Relaxed crystal structures

Na2PdGeO4 (P4/nmm), no spin, relaxed in r2SCAN:
{"group": "P4/nmm", "origin": 2, "cell": {"a": 6.74, "c": 5.219}, "sites": [["Na", "4e", 0, 0, 0.5], ["Ge", "2a", 0.75, 0.25, 0], ["Pd", "2c", 0.25, 0.25, 0.1577], ["O", "8i", 0.25, 0.5475, 0.2125]]}

GeO2 (P-3m1), relaxed in r2SCAN:
{"group": "P-3m1", "cell": {"a": 2.865, "c": 4.828}, "sites": [["Ge", "1a", 0, 0, 0], ["O", "2d", "1/3", "2/3", 0.198]]}

NaCoGeO4 (P2/c), relaxed in r2SCAN:
{"group": "P2/c", "cell": {"a": 5.776, "b": 5.671, "c": 4.908, "beta": 107.11}, "sites": [["Na", "2f", 0.5, 0.8389, 0.25], ["Co", "2e", 0, 0.1242, 0.25], ["Ge", "2e", 0, 0.6273, 0.25], ["O", "4g", 0.1801, 0.1239, 0.9763], ["O", "4g", 0.1773, 0.6239, 0.9794]]}

Na3Co3Ge2O10 (C2/m), relaxed in r2SCAN:
{"group": "C2/m", "cell": {"a": 4.893, "b": 14.273, "c": 5.721, "beta": 108.39}, "sites": [["Na", "2d", 0, 0.5, 0.5], ["Na", "4h", 0, 0.2984, 0.5], ["Co", "2a", 0, 0, 0], ["Co", "4g", 0, 0.1998, 0], ["Ge", "4g", 0, 0.3992, 0], ["O", "4i", 0.7305, 0, 0.1829], ["O", "8j", 0.7309, 0.2007, 0.1831], ["O", "8j", 0.7382, 0.4001, 0.1811]]}

Na3Co3Ge2O10 (Cm), no spin, relaxed in r2SCAN:
{"group": "Cm", "cell": {"a": 4.905, "b": 14.154, "c": 5.717, "beta": 105.28}, "sites": [["Na", "2a", 0.826, 0, 0.5], ["Na", "4b", 0.1932, 0.1874, 0.4974], ["Co", "2a", 0.0142, 0, 0.0046], ["Co", "4b", 0.0071, 0.1998, 0.9915], ["Ge", "4b", 0.0113, 0.3986, -0.0015], ["O", "2a", 0.4059, 0, 0.1808], ["O", "4b", 0.3965, 0.201, 0.173], ["O", "4b", 0.3958, 0.3992, 0.178], ["O", "2a", 0.6264, 0, 0.8228], ["O", "4b", 0.6167, 0.2, 0.8115], ["O", "4b", 0.6253, 0.4014, 0.8195]]}

NaCoGeO4 (P2/m), no spin, relaxed in r2SCAN:
{"group": "P2/m", "cell": {"a": 4.874, "b": 2.87, "c": 5.613, "beta": 104.11}, "sites": [["Na", "1g", 0.5, 0, 0.5], ["Ge", "1a", 0, 0, 0], ["Co", "1e", 0.5, 0.5, 0], ["O", "2m", 0.7198, 0, 0.1742], ["O", "2n", 0.2196, 0.5, 0.1863]]}

NaCoGeO4 (P2/m), relaxed in r2SCAN:
{"group": "P2/m", "cell": {"a": 4.874, "b": 2.87, "c": 5.613, "beta": 104.1}, "sites": [["Na", "1g", 0.5, 0, 0.5], ["Ge", "1a", 0, 0, 0], ["Co", "1e", 0.5, 0.5, 0], ["O", "2m", 0.7198, 0, 0.1742], ["O", "2n", 0.2196, 0.5, 0.1862]]}

NaCoGeO4 (P-1), no spin, relaxed in r2SCAN:
{"group": "P-1", "cell": {"a": 5.702, "b": 5.685, "c": 5.733, "alpha": 89.55, "beta": 104.22, "gamma": 59.54}, "sites": [["Na", "1b", 0, 0, 0.5], ["Na", "1f", 0.5, 0, 0.5], ["Ge", "2i", -0.0065, 0.2555, -0.0101], ["Co", "2i", 0.4986, 0.2512, -0.0058], ["O", "2i", 0.7315, 0.8868, 0.1804], ["O", "2i", 0.7315, 0.3775, 0.1718], ["O", "2i", 0.2299, 0.3781, 0.1787], ["O", "2i", 0.2244, 0.8906, 0.1865]]}
